Relaxed surfaces of Nb2Ga3Zn3 (Fmmm)

Miller indices refer to the conventional cell with roughly a = 7.7 Å, b = 8.0 Å, c = 7.8 Å. A slab's termination, or an adsorbate's site, needn't be the most stable one. Unless it was free, the lattice is the bulk crystal's, which may come from another functional.

A (111) slab (9 Ga, 6 Nb and 9 Zn atoms), relaxed in r2SCAN with the first 8 atoms held:
24
Lattice="5.5137 0 0 -2.7225 4.8363 0 0 0 26.105" pbc="T T F"
Zn -0.069 0.123 11.92
Zn 2.688 0.123 11.92
Nb -1.43 2.541 11.92
Ga 1.327 2.541 11.92
Nb 1.293 0.969 14.185
Ga 4.049 0.969 14.185
Ga -0.069 3.388 14.185
Zn 2.688 3.388 14.185
Ga 4.149 0.865 7.132
Zn 2.789 3.269 7.146
Zn 0.001 3.247 7.187
Nb 1.389 0.843 7.575
Zn -0.06 1.691 9.629
Ga 2.778 1.706 9.608
Ga -1.395 4.072 9.618
Nb 1.359 4.092 9.712
Nb 1.283 4.241 16.381
Zn -0.07 1.801 16.495
Zn 2.639 1.82 16.476
Ga -1.475 4.291 16.495
Nb -1.483 2.698 18.572
Zn 2.636 0.286 18.927
Ga 1.277 2.684 18.938
Ga -0.131 0.274 18.979

A (010) slab (9 Ga, 6 Nb and 9 Zn atoms), relaxed in r2SCAN with the first 8 atoms held:
24
Lattice="5.5137 0 0 -0.0687 5.5133 0 0 0 24.7144" pbc="T T F"
Nb 1.361 1.378 11.364
Ga 4.118 1.378 11.364
Ga 1.327 4.135 11.364
Nb 4.084 4.135 11.364
Zn 0 0 13.351
Zn 2.757 0 13.351
Zn -0.034 2.757 13.351
Ga 2.723 2.757 13.351
Ga 4.093 1.403 7.166
Ga 1.352 4.11 7.166
Nb 1.339 1.356 7.507
Nb 4.106 4.157 7.507
Ga 0 0 9.349
Zn 2.723 2.757 9.349
Zn 2.757 0 9.357
Zn -0.034 2.757 9.357
Nb 1.387 1.404 15.261
Nb 4.058 4.109 15.261
Ga 4.162 1.335 15.482
Ga 1.283 4.178 15.482
Zn 2.723 2.757 17.322
Zn 2.757 0 17.394
Zn -0.034 2.757 17.394
Ga 0 0 17.654
